Relaxed surfaces of PaPdGeGa4 (P4/mmm)

Miller indices refer to the conventional cell with roughly a = 4.3 Å, c = 6.9 Å. A slab's termination, or an adsorbate's site, needn't be the most stable one. Unless it was free, the lattice is the bulk crystal's, which may come from another functional.

A (001) slab (16 Ga, 4 Ge, 4 Pa and 4 Pd atoms), relaxed in RPBE:
28
Lattice="6.1651 0 0 0 6.1651 0 0 0 29.7687" pbc="T T F"
Pd 0 0 8.384
Ga 1.686 1.686 9.083
Ga 4.479 1.686 9.083
Ga 1.686 4.479 9.083
Ga 4.479 4.479 9.083
Pa 0 0 11.292
Ge 3.083 0 11.304
Ge 0 3.083 11.304
Pa 3.083 3.083 11.356
Ga 1.517 1.517 13.456
Ga 4.649 1.517 13.456
Ga 1.517 4.649 13.456
Ga 4.649 4.649 13.456
Pd 3.083 3.083 14.821
Pd 0 0 14.947
Ga 1.566 1.566 16.313
Ga 4.599 1.566 16.313
Ga 1.566 4.599 16.313
Ga 4.599 4.599 16.313
Pa 0 0 18.413
Ge 3.083 0 18.465
Ge 0 3.083 18.465
Pa 3.083 3.083 18.477
Ga 1.396 1.396 20.685
Ga 4.769 1.396 20.685
Ga 1.396 4.769 20.685
Ga 4.769 4.769 20.685
Pd 3.083 3.083 21.385

A (001) slab with CO added as an adsorbate (1 C, 16 Ga, 4 Ge, 1 O, 4 Pa and 4 Pd atoms), relaxed in RPBE with the first 23 atoms held:
30
Lattice="6.1651 0 0 0 6.1651 0 0 0 29.7687" pbc="T T F"
Pd 0 0 7.134
Ga 1.686 1.686 7.833
Ga 4.479 1.686 7.833
Ga 1.686 4.479 7.833
Ga 4.479 4.479 7.833
Pa 0 0 10.042
Ge 3.083 0 10.054
Ge 0 3.083 10.054
Pa 3.083 3.083 10.106
Ga 1.517 1.517 12.206
Ga 4.649 1.517 12.206
Ga 1.517 4.649 12.206
Ga 4.649 4.649 12.206
Pd 3.083 3.083 13.571
Pd 0 0 13.697
Ga 1.566 1.566 15.063
Ga 4.599 1.566 15.063
Ga 1.566 4.599 15.063
Ga 4.599 4.599 15.063
Pa 0 0 17.163
Ge 3.083 0 17.215
Ge 0 3.083 17.215
Pa 3.083 3.083 17.227
Ga 1.446 1.445 19.404
Ga 4.72 1.444 19.403
Ga 1.445 4.72 19.404
Ga 4.719 4.72 19.403
Pd 3.084 3.083 20.425
C 3.094 3.093 22.404
O 3.104 3.101 23.558
